Relaxed point defects in Nb5WOs2 (P3121)

Each is one defect in a periodic cell, named by the atoms that it adds and removes. Nearby atoms may have rearranged, and its site needn't be the most stable one. Unless it was free, the lattice is the bulk crystal's, which may come from another functional.

One interstitial O atom (Nb45OOs18W9), relaxed in r2SCAN with the lattice free:
73
Lattice="-0.0005 0.0031 8.8829 10.8791 6.2942 8.8846 -10.8789 6.2923 8.8857" pbc="T T T"
Nb -0.304 0.57 1.483
Nb 1.524 1.594 2.929
Os -1.222 2.12 3.683
Nb 3.343 2.629 4.418
Nb -3.918 2.654 4.417
Nb 0.644 2.135 5.91
W -2.101 3.693 5.905
W 5.143 3.674 5.891
Os -4.807 4.191 6.649
Os 2.456 4.187 6.656
Nb -7.531 4.716 7.374
Nb -0.285 4.732 7.382
Nb 6.909 4.687 7.379
Os -1.174 2.257 8.15
W 1.532 2.651 8.868
Nb -3.011 4.221 8.86
Nb 4.251 4.215 8.861
Nb -5.731 5.785 8.871
Nb 1.527 5.787 8.875
Nb 8.709 5.788 8.957
Os -8.424 6.328 9.625
Os -1.184 6.325 9.629
Os 6.055 6.335 9.624
Nb -3.02 2.117 10.349
Nb -3.929 6.844 10.348
Nb 3.331 6.85 10.343
Nb -0.272 3.697 10.356
Os -4.854 4.218 11.075
Os 2.408 4.216 11.075
Nb -2.107 4.735 11.833
Nb 5.142 4.731 11.828
W -6.647 6.307 11.824
W 0.619 6.303 11.826
W 7.847 6.313 11.838
Nb -2.106 7.874 11.819
Nb 5.144 7.883 11.82
Os -4.859 8.398 12.57
Os 2.417 8.397 12.572
Nb -6.642 4.22 13.301
Nb 0.612 4.222 13.306
Nb -3.932 5.767 13.301
Nb 3.331 5.766 13.306
Nb -0.263 8.904 13.297
Os -8.437 6.283 14.027
Os -1.184 6.266 14.025
Os 6.06 6.286 14.036
Nb 8.74 6.905 14.704
Nb -5.731 6.83 14.773
Nb 1.532 6.823 14.776
Nb -3.012 8.381 14.777
Nb 4.252 8.401 14.791
W 1.552 9.959 14.774
Os -1.18 10.278 15.472
O 9.694 5.888 16.118
Nb -10.142 6.348 16.298
Nb -2.992 6.304 16.269
Nb 4.264 6.311 16.268
Nb -7.522 7.908 16.269
Nb -0.295 7.859 16.275
Nb 6.946 7.915 16.264
Os -4.8 8.418 16.998
Os 2.453 8.422 16.987
W 5.153 8.935 17.75
W -2.104 8.906 17.767
Nb 0.659 10.461 17.764
Nb -6.64 8.397 19.229
Nb 0.617 8.387 19.232
Nb -3.908 9.966 19.237
Nb 3.352 9.982 19.224
Os -1.223 10.493 19.959
Nb 1.529 11.018 20.708
Nb -0.284 12.045 22.131
Nb -3.031 10.502 22.178
